Relaxed structures: amorphous SiO2/HfO2 with an oxide layer of 75% Ge and 25% Ho

Each slab has the added oxide between SiO2 below and HfO2 above. Learned potentials melted, quenched and relaxed it. DFT then relaxed only its middle, for up to 12 steps.

A slab (Ge6Hf24Ho2O111Si24), relaxed in r2SCAN:
167
Lattice="10.5 0 0 0 10.5 0 0 0 29" pbc="T T F"
O 10.41 6.859 5.247
O 7.79 6.24 5.257
O 4.939 6.402 5.309
O 6.233 4.165 5.482
O 9.533 4.225 5.587
O 2.525 7.428 5.632
O 0.733 9.463 5.618
O 2.498 0.951 5.797
Si 6.339 5.727 5.812
Si 9.263 5.832 5.84
O 10.414 1.648 5.903
O 7.831 2.153 5.879
O 5.089 1.95 6.041
Si 0.988 7.881 5.967
Si 1.001 0.464 6.245
Si 6.422 2.822 6.349
Si 9.294 2.764 6.313
Si 3.802 6.824 6.424
Si 3.625 1.691 6.708
O 2.949 3.075 7.195
O 6.349 5.993 7.419
O 4.55 7.909 7.389
O 3.467 5.588 7.457
O 9.305 6.053 7.464
O 0.857 7.606 7.57
O 1.061 4.887 7.806
O 0.977 0.293 7.851
O 3.947 0.714 7.942
O 9.174 3.035 7.936
O 6.599 3.22 7.936
O 7.126 8.416 7.894
Si 2.572 4.368 8.069
Si 5.906 7.375 8.124
Si 0.24 6.236 8.2
O 9.079 9.995 8.582
O 6.504 0.295 8.687
Si 7.905 3.385 8.914
Si 7.565 9.588 8.913
Si 0.022 0.268 9.149
Si 4.98 0.438 9.127
O 2.371 3.71 9.581
O 0.235 1.829 9.736
O 7.801 4.792 9.703
O 5.627 7.148 9.708
O 0.132 6.531 9.77
O 4.61 9.547 9.881
O 7.905 2.223 10.076
O 4.989 1.628 10.218
O 0.636 9.88 10.335
Si 1.552 2.527 10.413
O 7.178 9.084 10.445
Si 5.642 8.502 10.606
O 2.542 1.268 10.724
Si 7.793 5.109 11.306
Si 10.287 6.769 11.327
Si 3.981 1.499 11.456
O 8.76 6.356 11.572
Si 8.015 2.293 11.687
O 1.273 3.13 11.925
Si 0.945 9.434 11.862
O 8.475 3.81 12.02
O 10.373 8.233 11.991
O 6.424 5.35 12.103
O 0.892 5.912 12.119
O 5.046 8.299 12.082
O 2.464 8.906 12.074
O 9.145 1.291 12.234
O 6.533 1.931 12.341
O 3.858 2.896 12.254
O 4.256 0.301 12.513
Si 3.888 9.238 12.781
Si 2.466 3.232 13.044
O 0.706 10.457 13.108
O 2.647 4.768 13.698
Ge 9.767 0.712 13.751
Ge 1.167 5.734 13.816
O 7.138 7.503 13.85
Ge 6.281 2.431 13.987
Hf 6.299 5.736 14.065
O 3.978 8.893 14.347
O 8.585 10.054 14.285
O 2.386 2.371 14.383
O 7.947 2.63 14.419
O 5.316 3.839 14.362
O 10.396 4.765 14.461
O 1.292 7.243 14.694
Ge 7.929 8.599 14.922
O 5.772 1.343 15.342
O 10.187 1.594 15.256
Hf 9.117 3.797 15.537
O 7.518 5.095 15.546
O 5.155 6.36 15.642
O 9.122 7.583 15.686
Ho 3.404 3.592 15.789
Hf 4.853 8.378 16.029
O 6.651 9.054 16.026
Ge 0.297 7.735 16.055
O 2.422 5.295 16.455
O 0.865 9.326 16.541
Ge 6.463 2.024 16.799
Hf 10.483 0.591 17.061
O 8.056 2.652 17.087
O 5.391 3.446 17.176
O 10.098 4.149 17.277
Hf 6.29 5.552 17.363
O 4.076 9.611 17.357
O 8.91 10.023 17.468
O 0.526 6.94 17.604
O 2.054 3.01 17.664
Hf 1.384 5.053 18.021
O 5.41 7.374 18.049
O 6.108 1.206 18.3
O 7.917 5.308 18.32
O 1.442 0.366 18.481
O 9.64 1.542 18.895
Hf 8.852 3.594 18.905
Ho 1.522 8.592 18.859
O 5.154 5.059 18.98
Hf 4.906 10.139 19.029
O 2.578 6.456 19.092
O 3.79 1.258 19.448
Hf 1.863 2.107 19.405
Hf 5.085 2.983 19.353
Hf 8.642 10.3 19.377
Hf 4.398 6.767 19.644
O 0.183 3.877 19.775
O 6.783 9.55 19.815
O 6.97 3.37 19.88
O 3.247 3.677 19.923
O 3.557 8.835 19.87
O 10.195 9.197 19.867
O 1.617 2.432 21.508
O 5.114 2.431 21.508
O 8.615 2.431 21.509
O 1.613 7.681 21.509
O 5.116 7.682 21.511
O 8.615 7.682 21.511
O 1.619 4.957 21.701
O 5.115 4.956 21.704
O 8.616 4.955 21.707
O 1.617 10.207 21.704
O 5.118 10.206 21.703
O 8.615 10.206 21.708
Hf 3.366 3.842 21.992
Hf 6.865 3.843 21.992
Hf 10.367 3.843 21.992
Hf 3.366 9.094 21.993
Hf 6.866 9.092 21.997
Hf 10.366 9.092 21.995
Hf 1.617 1.179 23.091
Hf 5.117 1.177 23.091
Hf 8.616 1.178 23.093
Hf 1.618 6.427 23.091
Hf 5.116 6.427 23.093
Hf 8.617 6.427 23.093
O 3.367 0.03 23.517
O 6.865 0.03 23.522
O 10.367 0.03 23.518
O 3.366 2.471 23.464
O 6.862 2.47 23.463
O 10.367 2.469 23.462
O 3.367 5.28 23.52
O 6.864 5.281 23.517
O 10.369 5.277 23.517
O 3.362 7.721 23.463
O 6.865 7.72 23.468
O 10.366 7.717 23.466

A slab (Ge6Hf24Ho2O111Si24), relaxed in r2SCAN:
167
Lattice="10.5 0 0 0 10.5 0 0 0 29" pbc="T T F"
O 7.074 5.351 5.184
O 8.519 3.264 5.255
O 4.987 6.878 5.344
O 9.658 9.838 5.376
O 0.181 1.954 5.524
O 0.359 4.674 5.536
O 10.15 7.222 5.547
O 5.812 2.971 5.622
O 2.232 6.563 5.614
O 7.643 7.976 5.625
O 3.707 4.437 5.659
Si 6.57 6.749 5.835
Si 9.993 3.36 5.947
Si 7.146 3.866 5.853
Si 3.713 6.039 6.007
Si 0.732 6.16 6.115
Si 9.18 8.419 6.051
Si 0.029 0.477 6.175
O 3.584 1.677 6.267
Si 4.358 3.107 6.356
O 1.559 10.446 6.383
Si 2.772 0.63 7.226
O 6.54 6.491 7.423
O 7.267 3.893 7.477
O 9.779 0.637 7.62
O 9.819 3.483 7.558
O 3.912 6.239 7.611
O 0.684 6.24 7.745
O 9.44 8.628 7.67
O 3.672 9.899 7.827
O 4.418 3.445 7.926
Si 8.556 4.02 8.432
Si 5.299 6.483 8.435
O 2.139 1.494 8.454
Si 9.726 9.904 8.696
O 8.817 5.601 8.755
Si 10.279 6.27 9.124
O 5.151 7.972 9.075
Si 4.189 9.27 9.268
Si 4.859 3.727 9.444
O 5.487 5.24 9.485
O 8.377 10.136 9.561
O 0.496 10.283 9.663
Si 1.281 1.234 9.788
O 8.363 3.163 9.77
O 5.038 0.003 9.871
O 10.021 7.755 9.853
O 0.328 2.518 9.992
O 5.823 2.505 9.987
O 3.048 8.859 10.343
O 3.548 3.673 10.394
O 0.466 5.46 10.396
Si 5.618 1.128 10.835
Si 9.489 2.743 10.85
Si 8.36 0.014 11.113
O 2.228 1.235 11.084
O 9.185 1.322 11.547
Si 10.048 8.017 11.483
O 6.873 0.406 11.584
Ge 3.207 2.557 11.686
O 1.029 8.35 11.932
Si 2.645 8.628 11.931
O 8.956 9.207 11.922
O 9.567 3.905 11.953
Si 10.396 5.295 11.95
O 4.665 1.552 12.087
O 9.501 6.652 12.168
O 3.432 7.311 12.518
O 3.003 9.806 12.916
O 2.839 3.33 13.117
O 0.897 5.186 13.2
O 10.391 0.207 14.051
Ho 4.144 0.483 14.18
Ge 3.475 6.92 14.237
O 6.223 9.474 14.286
Ho 8.466 9.862 14.321
O 4.093 5.328 14.418
Si 0.896 5.657 14.772
O 1.798 7.01 14.802
O 2.37 1.684 15.01
O 4.951 2.355 15.035
Hf 3.359 3.644 15.074
Ge 0.732 1.099 15.245
O 9.864 5.901 15.214
O 4.324 7.842 15.451
O 10.092 2.487 15.571
O 8.774 8.362 15.669
O 7.743 0.743 15.815
O 1.598 4.588 15.828
Ge 5.636 8.933 15.831
O 4.699 10.417 16.26
Ge 8.662 2.074 16.476
Ge 9.44 7.035 16.5
O 0.937 0.143 16.678
Hf 5.344 2.055 16.963
O 7.267 3.121 16.956
O 4.297 3.861 17.061
O 6.194 8.671 17.504
O 0.319 6.802 17.622
O 9.688 4.11 17.811
O 8.321 6.535 17.757
O 9.234 1.243 17.942
O 3.559 1.349 17.886
Hf 1.015 4.847 18.095
O 2.977 5.736 18.195
O 2.733 8.9 18.196
O 9.636 9.006 18.237
O 6.205 0.733 18.277
O 5.901 5.432 18.284
Hf 7.845 4.58 18.415
Hf 0.957 9.82 18.43
Hf 4.489 9.992 18.442
Hf 7.892 10.098 18.505
Si 4.357 4.83 18.579
O 1.187 3.143 19.189
O 4.2 3.494 19.504
Hf 6.241 7.116 19.616
Hf 2.755 7.325 19.62
Hf 9.662 7.348 19.563
Hf 2.895 2.047 19.668
Hf 9.706 2.192 19.697
O 4.63 8.337 19.689
O 7.74 8.461 19.737
O 8.131 3.283 19.823
O 1.024 0.694 19.898
O 0.847 5.804 19.914
O 0.953 8.323 19.921
O 4.149 0.46 20.132
O 8.384 0.548 20.115
O 4.42 5.899 20.08
O 8.005 5.909 20.079
O 2.728 1.781 21.725
O 6.234 1.777 21.725
O 9.731 1.78 21.728
O 2.728 7.031 21.727
O 6.233 7.028 21.722
O 9.734 7.029 21.722
O 2.732 4.502 21.922
O 6.232 4.5 21.915
O 9.732 4.5 21.924
O 6.232 9.749 21.918
O 2.731 9.753 21.924
O 9.731 9.752 21.919
Hf 0.98 0.367 22.211
Hf 4.482 0.365 22.207
Hf 7.982 0.367 22.209
Hf 0.982 5.617 22.211
Hf 4.482 5.616 22.206
Hf 7.982 5.615 22.205
Hf 2.731 3.029 23.311
Hf 6.231 3.03 23.308
Hf 9.731 3.029 23.315
Hf 2.73 8.28 23.312
Hf 6.232 8.278 23.308
Hf 9.731 8.278 23.308
O 0.981 1.735 23.686
O 4.481 1.733 23.68
O 7.982 1.734 23.684
O 0.982 4.177 23.738
O 4.482 4.175 23.733
O 7.978 4.177 23.735
O 0.979 6.984 23.685
O 4.483 6.982 23.681
O 7.983 6.984 23.678
O 0.978 9.427 23.736
O 4.482 9.424 23.735
O 7.98 9.426 23.735

A slab (Ge6Hf24Ho2O111Si24), relaxed in r2SCAN:
167
Lattice="10.5 0 0 0 10.5 0 0 0 29" pbc="T T F"
O 1.726 0.815 5.261
O 8.563 4.352 5.314
O 8.873 7.211 5.394
O 9.904 9.843 5.382
O 4.494 1.259 5.46
O 7.326 1.817 5.585
O 9.898 2.016 5.619
O 2.766 3.223 5.642
Si 0.227 0.651 5.923
O 5.592 3.574 5.866
O 6.58 5.995 5.923
Si 2.967 1.622 5.953
Si 8.563 2.838 6
Si 8.208 5.837 5.97
Si 5.797 2.002 6.128
O 1.761 5.754 6.147
Si 9.53 8.482 6.21
Si 2.728 4.519 6.596
Si 5.654 4.928 6.731
O 0.451 7.987 6.763
O 4.114 5.325 6.857
Si 1.43 6.865 7.298
O 8.553 8.902 7.423
O 0.432 0.506 7.539
O 2.876 1.287 7.547
O 8.64 5.703 7.541
O 8.455 3.114 7.614
O 5.712 1.647 7.698
O 2.737 7.598 7.928
O 2.188 3.916 8.011
O 6.353 4.644 8.178
Si 7.969 4.474 8.388
Si 1.719 0.686 8.522
O 0.811 6.047 8.55
O 6.681 10.021 8.841
Si 8.082 9.222 8.92
Si 6.015 0.97 9.145
O 2.193 9.75 9.057
Si 1.896 5.036 9.246
Si 2.527 8.145 9.48
O 7.764 7.841 9.724
O 9.37 9.813 9.718
O 4.535 0.817 9.79
O 1.287 1.521 9.857
O 8.451 4.512 9.883
O 2.696 6.23 10.044
O 6.961 1.673 10.303
O 1.024 8.085 10.364
O 1.398 4.156 10.521
O 3.719 8.433 10.584
Si 10.329 9.11 10.821
O 9.42 1.959 11.04
Si 0.417 1.408 11.237
Si 7.88 7.642 11.328
Ge 4.125 1.002 11.457
Si 8.341 4.825 11.477
Si 7.908 2.044 11.602
O 3.843 2.694 11.721
O 7.399 6.154 11.653
O 9.474 8 11.702
O 0.316 10.345 11.718
Ge 2.31 3.508 11.926
Ho 0.972 6.291 11.916
O 7.029 8.808 12.016
O 7.533 3.548 12.072
O 9.767 5.082 12.085
Si 3.326 8.813 12.105
O 2.935 10.398 12.108
O 5.529 0.455 12.33
O 1.183 2.257 12.402
O 2.597 4.981 12.769
O 2.361 7.777 12.841
O 7.937 1.213 13.033
Si 5.968 9.528 12.957
O 4.656 8.578 13.067
Ho 3.775 6.458 14.131
O 8.293 7.066 14.06
O 0.438 6.598 14.343
O 6.597 9.935 14.384
Si 7.216 0.948 14.471
O 6.034 2.101 14.668
O 5.75 6.69 14.782
O 10.293 9.835 14.954
Si 7.254 6.553 15.196
Hf 9.68 7.96 15.156
O 2.578 5.034 15.37
O 2.172 1.035 15.798
O 8.035 0.966 15.845
Ge 1.333 6.242 15.82
O 2.652 7.555 15.837
O 7.716 5.149 15.916
Ge 0.627 0.355 16.044
Ge 5.653 2.92 16.119
O 4.872 4.431 16.153
O 7.909 7.73 16.294
O 0.206 7.377 16.854
O 4.413 2.17 17.201
Hf 3.043 4.301 17.239
O 1.04 5.156 17.245
O 10.159 1.195 17.279
O 6.865 2.817 17.505
O 1.334 9.8 17.518
O 3.914 9.701 17.556
O 6.641 9.627 17.659
Hf 8.059 0.681 17.838
Hf 2.828 0.941 17.8
Hf 2.683 8.139 17.769
O 1.884 2.753 17.862
Hf 7.708 4.86 17.886
O 6.309 6.482 17.854
O 3.292 6.192 17.994
Ge 7.595 7.986 18.069
O 8.969 9.277 18.218
O 9.427 4.097 18.551
O 8.735 6.566 18.608
Hf 0.189 6.054 18.877
Hf 0.256 2.694 19.082
O 4.167 4.194 19.054
Hf 5.411 2.617 19.172
Hf 4.939 6.143 19.235
Hf 5.267 9.722 19.152
Hf 0.082 9.931 19.191
O 4.17 0.999 19.422
O 1.169 7.918 19.397
O 4.099 8.027 19.397
O 6.723 0.964 19.507
O 9.365 1.087 19.486
O 1.501 0.897 19.566
O 6.623 4.442 19.605
O 1.236 4.483 19.695
O 6.743 8.138 19.673
O 0.252 2.71 21.251
O 5.502 2.71 21.257
O 0.25 6.211 21.253
O 5.499 6.213 21.258
O 0.249 9.71 21.252
O 5.498 9.711 21.258
O 2.78 2.711 21.451
O 8.029 2.712 21.455
O 2.778 6.211 21.451
O 8.027 6.214 21.455
O 2.777 9.711 21.452
O 8.026 9.712 21.455
Hf 1.666 0.961 21.735
Hf 6.916 0.962 21.743
Hf 1.667 4.459 21.736
Hf 6.917 4.462 21.741
Hf 1.665 7.961 21.736
Hf 6.914 7.962 21.745
Hf 4.252 2.71 22.841
Hf 9.504 2.711 22.839
Hf 4.25 6.21 22.842
Hf 9.503 6.211 22.839
Hf 4.249 9.71 22.842
Hf 9.503 9.711 22.839
O 0.298 0.962 23.207
O 5.546 0.961 23.215
O 0.298 4.459 23.207
O 5.547 4.46 23.212
O 0.298 7.961 23.21
O 5.546 7.961 23.217
O 3.105 0.962 23.265
O 8.357 0.962 23.268
O 3.106 4.461 23.266
O 8.359 4.464 23.267
O 3.105 7.961 23.264
O 8.358 7.963 23.268

A slab (Ge6Hf24Ho2O111Si24), relaxed in r2SCAN:
167
Lattice="10.5 0 0 0 10.5 0 0 0 29" pbc="T T F"
O 9.453 1.031 5.229
O 2.692 1.472 5.242
O 0.976 9.902 5.221
O 9.105 8.671 5.428
O 3.424 9.337 5.414
O 3.265 4.152 5.464
O 4.354 6.725 5.487
O 8.498 3.562 5.611
Si 9.963 10.041 5.741
Si 2.359 10.477 5.836
O 0.69 3.065 5.86
O 5.934 4.643 5.899
Si 9.647 2.476 6.024
Si 2.338 2.895 5.992
O 8.193 6.123 5.955
Si 4.397 5.188 6.102
Si 4.208 8.184 6.234
Si 7.524 4.675 6.339
O 5.645 8.907 6.513
Si 8.807 7.499 6.561
O 10.143 7.243 7.424
O 9.979 10.101 7.363
O 2.252 0.192 7.468
O 2.799 2.696 7.548
O 9.347 2.107 7.587
O 3.351 7.867 7.587
O 7.481 0.161 7.715
O 3.961 5.355 7.671
O 7.769 8.031 7.668
Si 6.704 9.219 7.698
O 7.533 4.379 7.926
Si 9.003 0.622 8.144
Si 2.952 1.328 8.413
Si 3.072 6.487 8.423
O 1.5 6.109 8.556
O 4.458 0.77 8.677
Si 0.2 6.998 8.912
O 5.828 9.04 9.035
Si 7.135 4.015 9.441
O 6.799 2.436 9.611
O 8.857 0.704 9.746
O 1.937 1.514 9.685
O 0.464 8.394 9.733
O 9.793 6.021 9.803
Si 5.092 10.252 9.787
O 5.878 4.894 9.912
O 3.781 6.526 9.915
Si 7.506 1.287 10.497
O 0.522 3.703 10.492
O 8.377 4.065 10.451
O 3.863 9.767 10.649
O 6.254 0.32 10.761
Si 9.792 4.734 10.789
Si 4.941 5.837 10.838
Si 1.384 2.394 10.947
Si 0.505 8.692 11.347
O 5.921 6.873 11.619
O 2.744 2.775 11.696
O 9.739 9.626 11.847
O 0.375 1.532 11.919
O 8.177 1.481 11.987
O 0.544 7.245 11.997
O 1.776 9.458 11.955
O 4.264 4.988 12.054
Si 3.365 9.56 12.164
O 9.688 5.125 12.347
Si 9.607 0.671 12.406
O 4.118 8.268 12.736
Ge 3.931 3.458 12.764
Si 5.632 7.731 12.979
O 3.726 0.257 13.149
O 5.256 2.396 13.199
Si 10.494 6.277 13.175
O 6.818 8.756 13.3
O 1.291 5.54 13.8
O 9.198 0.473 13.967
O 9.602 7.178 14.152
Ho 7.123 1.628 14.293
O 3.105 3.363 14.338
O 5.422 6.806 14.338
Ho 8.517 8.95 14.549
Hf 3.815 1.315 14.759
O 1.86 1.19 15.067
O 2.787 7.982 15.106
O 8.181 3.083 15.235
Hf 1.796 4.63 15.436
Ge 4.148 6.911 15.516
O 0.325 3.402 15.724
O 5.428 2.24 15.804
O 0.423 9.448 15.926
O 7.12 10.168 15.863
O 3.611 5.383 16.069
Ge 1.382 7.978 16.138
O 4.241 10.356 16.091
O 0.701 6.372 16.194
Ge 0.969 0.603 16.357
Ge 9.307 3.112 16.55
O 4.88 7.606 16.989
Hf 5.702 9.678 17.149
O 10.108 1.408 17.185
Hf 5.854 2.879 17.558
O 7.867 2.564 17.745
O 9.412 4.561 17.684
O 1.736 4.604 17.824
O 6.401 4.888 17.839
O 1.913 7.914 17.824
O 1.978 0.844 17.856
O 6.947 7.94 18.002
O 9.763 7.855 17.989
O 5.883 0.926 18.296
Hf 0.255 6.138 18.256
Ge 5.843 6.52 18.344
O 4.109 2.867 18.721
O 4.202 9.573 19.002
O 4.218 6.286 19.164
Hf 3.38 0.891 19.337
Hf 0.286 1.14 19.253
Hf 2.884 4.416 19.322
Hf 8.178 4.394 19.339
O 9.383 10.243 19.299
Hf 7.743 1.067 19.41
Hf 3.005 8.016 19.404
Hf 8.425 8.105 19.387
O 9.433 2.507 19.686
O 9.358 6.065 19.723
O 1.807 2.59 19.898
O 6.785 2.872 19.939
O 1.701 6.249 19.872
O 6.89 6.271 19.866
O 7.021 9.723 19.939
O 1.77 9.982 19.936
O 2.904 1.016 21.523
O 8.155 1.015 21.524
O 2.904 4.509 21.521
O 8.153 4.511 21.526
O 2.902 8.014 21.518
O 8.151 8.013 21.523
O 0.376 1.018 21.719
O 5.626 1.01 21.712
O 0.374 4.513 21.717
O 5.625 4.507 21.717
O 0.374 8.014 21.719
O 5.624 8.009 21.715
Hf 1.493 2.766 22.007
Hf 6.743 2.76 22.006
Hf 1.488 6.263 22.002
Hf 6.739 6.259 22.006
Hf 1.49 9.765 22.005
Hf 6.741 9.761 22.005
Hf 4.158 1.009 23.106
Hf 9.407 1.015 23.11
Hf 4.155 4.507 23.107
Hf 9.406 4.512 23.11
Hf 4.153 8.008 23.104
Hf 9.403 8.012 23.109
O 0.055 2.766 23.535
O 2.863 2.764 23.482
O 5.305 2.756 23.531
O 8.112 2.763 23.482
O 0.051 6.262 23.531
O 2.859 6.264 23.474
O 5.3 6.257 23.53
O 8.108 6.266 23.481
O 0.051 9.765 23.53
O 2.86 9.761 23.478
O 5.302 9.759 23.528
O 8.109 9.763 23.481

A slab (Ge6Hf24Ho2O111Si24), relaxed in r2SCAN:
167
Lattice="10.5 0 0 0 10.5 0 0 0 29" pbc="T T F"
O 9.097 1.572 5.218
O 8.231 4.339 5.307
O 7.171 6.848 5.308
O 8.261 9.441 5.364
O 0.413 10.182 5.608
Si 9.341 0.075 5.869
Si 8.939 3.014 6.01
O 5.529 4.785 5.979
Si 7.1 5.345 5.989
Si 7.196 8.347 5.996
O 5.653 8.899 6.014
O 3.192 10.084 5.959
O 5.599 0.946 6.193
O 2.897 3.779 6.432
O 10.487 3.394 6.521
Si 4.717 10.113 6.579
Si 1.708 10.411 6.591
O 1.726 1.472 7.03
O 7.702 2.66 7.034
Si 4.393 4.19 7.037
Si 1.526 3.075 7.095
Si 6.295 1.896 7.331
O 9.164 0.213 7.487
O 7.541 5.536 7.548
O 7.702 8.119 7.526
O 5.116 2.912 7.733
O 1.435 9.415 7.848
O 4.487 10.1 8.188
O 4.138 5.215 8.27
O 6.744 0.899 8.522
Si 7.386 6.855 8.492
O 1.603 3.578 8.628
Si 8.28 0.438 8.807
O 5.848 6.997 8.991
Si 1.663 9.762 9.449
O 1.629 0.963 9.622
Si 4.766 5.9 9.606
O 8.523 6.767 9.585
O 8.985 1.638 9.698
O 8.294 9.61 9.717
Si 1.55 2.511 9.849
Si 4.503 10.011 9.816
O 3.083 9.234 9.981
O 5.845 9.318 10.295
O 0.564 9.17 10.424
O 5.622 4.885 10.518
O 3.473 6.305 10.499
O 9.918 4.763 10.567
O 4.368 0.766 10.853
Si 9.062 6.12 10.946
Si 7.281 9.623 10.996
O 7.316 3.153 11.141
Si 8.344 1.936 11.2
O 1.5 3.148 11.274
O 7.523 0.616 11.607
Si 6.668 4.522 11.691
O 9.994 7.175 11.667
O 7.813 5.645 11.84
Si 0.559 8.351 11.855
Ge 10.469 3.846 11.955
Si 3.307 6.776 12.082
O 7.448 8.464 12.073
O 9.594 2.354 12.156
O 2.006 7.731 12.159
O 4.689 7.542 12.283
Si 4.523 0.635 12.511
O 5.144 2.047 12.945
O 0.044 9.316 13.006
O 3.053 0.479 13.145
O 3.093 5.559 13.14
Ge 6.007 8.274 13.142
O 5.507 9.978 13.072
O 6.014 4.401 13.15
O 0.06 5.013 13.185
Si 5.462 3.167 14.036
O 8.734 0.591 14.346
O 6.583 7.219 14.314
Ge 10.207 10.211 14.461
Si 2.82 0.145 14.754
Ge 3.063 5.049 14.842
O 1.21 0.446 14.935
O 4.162 3.627 14.91
O 8.693 4.207 14.877
Ge 10.306 4.965 14.96
O 6.497 2.629 15.177
O 1.47 4.399 15.244
O 3.367 9.208 15.162
O 3.746 1.146 15.685
O 9.591 9.262 15.873
O 3.786 6.034 16.027
O 9.899 6.309 15.961
Ho 7.869 7.512 15.958
O 6.604 9.301 16.103
Hf 7.849 0.302 16.206
Ge 7.75 3.578 16.262
O 8.749 2.156 16.605
Ho 4.397 9.608 17.028
Hf 4.66 2.38 17.054
O 6.248 1.038 17.437
O 6.26 3.909 17.359
O 6.59 6.697 17.466
O 8.659 4.391 17.655
O 0.598 0.811 17.793
Hf 4.692 5.84 17.85
Hf 0.052 9.28 17.849
O 2.2 9.478 17.772
O 0.688 4.17 17.854
O 0.941 7.411 17.921
O 3.659 3.89 17.951
O 4.248 7.757 18.096
O 8.898 7.83 18.108
O 8.625 10.473 18.082
Hf 10.116 2.457 18.176
Hf 10.037 5.979 18.233
O 3.766 1.191 18.325
Hf 2.206 0.438 19.296
Hf 7.172 0.746 19.312
Hf 7.337 4.111 19.343
Hf 2.114 4.267 19.323
Hf 7.252 7.425 19.271
Hf 2.513 7.868 19.281
O 3.275 5.917 19.371
O 8.605 2.394 19.471
O 6.48 9.342 19.644
O 1.112 2.394 19.743
O 5.968 5.731 19.713
O 8.539 5.83 19.667
O 6.067 2.453 19.779
O 0.75 5.727 19.84
O 0.632 9.393 19.796
O 3.388 9.479 19.985
O 1.974 0.609 21.431
O 7.226 0.616 21.438
O 1.977 4.112 21.432
O 7.227 4.106 21.438
O 1.976 7.61 21.436
O 7.226 7.611 21.437
O 4.699 0.612 21.627
O 9.947 0.61 21.626
O 4.699 4.11 21.63
O 9.949 4.112 21.629
O 4.7 7.61 21.631
O 9.947 7.611 21.63
Hf 0.563 2.361 21.913
Hf 5.816 2.361 21.923
Hf 0.564 5.862 21.918
Hf 5.813 5.86 21.92
Hf 0.564 9.361 21.917
Hf 5.813 9.362 21.918
Hf 3.227 0.609 23.016
Hf 8.479 0.61 23.021
Hf 3.227 4.109 23.019
Hf 8.479 4.109 23.022
Hf 3.228 7.609 23.02
Hf 8.478 7.61 23.02
O 1.933 2.361 23.386
O 4.374 2.358 23.445
O 7.184 2.364 23.4
O 9.627 2.359 23.442
O 1.933 5.861 23.393
O 4.375 5.859 23.445
O 7.184 5.862 23.393
O 9.625 5.86 23.444
O 1.933 9.365 23.391
O 4.374 9.36 23.442
O 7.183 9.364 23.391
O 9.625 9.361 23.444
